Relaxed surfaces of Ca2IrSi (R3m)

Miller indices refer to the conventional cell with roughly a = 4.1 Å, c = 22.9 Å. A slab's termination, or an adsorbate's site, needn't be the most stable one. Unless it was free, the lattice is the bulk crystal's, which may come from another functional.

A (0001) slab (Ca2IrSi), relaxed in RPBE:
4
Lattice="4.0722 0 0 -2.0361 3.5266 0 0 0 19.1042" pbc="T T F"
Ca 0 0 7.597
Ir 2.036 1.176 9.551
Si 0 2.351 9.552
Ca 0 0 11.506

A (0001) slab with H added as an adsorbate (Ca6HIr3Si3), relaxed in RPBE with the first 9 atoms held:
13
Lattice="0 7.0532 0 -6.1083 3.5266 0 0 0 19.1042" pbc="T T F"
Ca 0 0 6.347
Ca -2.036 3.527 6.347
Ca -4.072 7.053 6.347
Ir -2.036 1.176 8.301
Si -4.072 2.351 8.302
Si 0 2.351 8.302
Ir -4.072 4.702 8.301
Ir 0 4.702 8.301
Si -2.036 5.878 8.302
Ca -5.968 3.446 10.33
Ca -2.177 3.445 10.331
Ca -4.071 7.216 10.331
H -4.07 2.35 11.519

A (0001) slab with H added as an adsorbate (Ca6HIr3Si3), relaxed in RPBE with the first 9 atoms held:
13
Lattice="0 7.0532 0 -6.1083 3.5266 0 0 0 19.1042" pbc="T T F"
Ca 0 0 6.347
Ca -2.036 3.527 6.347
Ca -4.072 7.053 6.347
Ir -2.036 1.176 8.301
Si -4.072 2.351 8.302
Si 0 2.351 8.302
Ir -4.072 4.702 8.301
Ir 0 4.702 8.301
Si -2.036 5.878 8.302
Ca -0.142 0.082 10.332
Ca -2.036 3.362 10.332
Ca -3.93 7.135 10.332
H -2.035 1.175 11.568

A (0001) slab with H added as an adsorbate (Ca6HIr3Si3), relaxed in RPBE with the first 9 atoms held:
13
Lattice="0 7.0532 0 -6.1083 3.5266 0 0 0 19.1042" pbc="T T F"
Ca 0 0 6.347
Ca -2.036 3.527 6.347
Ca -4.072 7.053 6.347
Ir -2.036 1.176 8.301
Si -4.072 2.351 8.302
Si 0 2.351 8.302
Ir -4.072 4.702 8.301
Ir 0 4.702 8.301
Si -2.036 5.878 8.302
H -2.036 1.176 10.043
Ca -6.068 3.504 10.273
Ca -2.036 3.573 10.273
Ca -4.112 7.03 10.273

A (0001) slab with CO added as an adsorbate (CCa6Ir3OSi3), relaxed in RPBE with the first 9 atoms held:
14
Lattice="0 7.0532 0 -6.1083 3.5266 0 0 0 19.1042" pbc="T T F"
Ca 0 0 6.347
Ca -2.036 3.527 6.347
Ca -4.072 7.053 6.347
Ir -2.036 1.176 8.301
Si -4.072 2.351 8.302
Si 0 2.351 8.302
Ir -4.072 4.702 8.301
Ir 0 4.702 8.301
Si -2.036 5.878 8.302
Ca -2.051 3.474 10.362
Ca -4.016 7.085 10.357
Ca -0.053 7.066 10.362
C -2.183 8.144 11.511
O -1.159 1.682 11.928

A (0001) slab with CO added as an adsorbate (CCa6Ir3OSi3), relaxed in RPBE with the first 9 atoms held:
14
Lattice="0 7.0532 0 -6.1083 3.5266 0 0 0 19.1042" pbc="T T F"
Ca 0 0 6.347
Ca -2.036 3.527 6.347
Ca -4.072 7.053 6.347
Ir -2.036 1.176 8.301
Si -4.072 2.351 8.302
Si 0 2.351 8.302
Ir -4.072 4.702 8.301
Ir 0 4.702 8.301
Si -2.036 5.878 8.302
Ca -2.096 3.491 10.293
Ca -4.072 7.075 10.304
Ca -6.049 10.544 10.293
C -4.071 9.121 11.693
O -4.073 3.206 12.14

A (0001) slab with CO added as an adsorbate (CCa6Ir3OSi3), relaxed in RPBE with the first 9 atoms held:
14
Lattice="0 7.0532 0 -6.1083 3.5266 0 0 0 19.1042" pbc="T T F"
Ca 0 0 6.347
Ca -2.036 3.527 6.347
Ca -4.072 7.053 6.347
Ir -2.036 1.176 8.301
Si -4.072 2.351 8.302
Si 0 2.351 8.302
Ir -4.072 4.702 8.301
Ir 0 4.702 8.301
Si -2.036 5.878 8.302
Ca -2.036 3.527 10.244
Ca -4.072 7.053 10.244
Ca 0 0 10.27
C 0 0 12.879
O 0 0 14.038
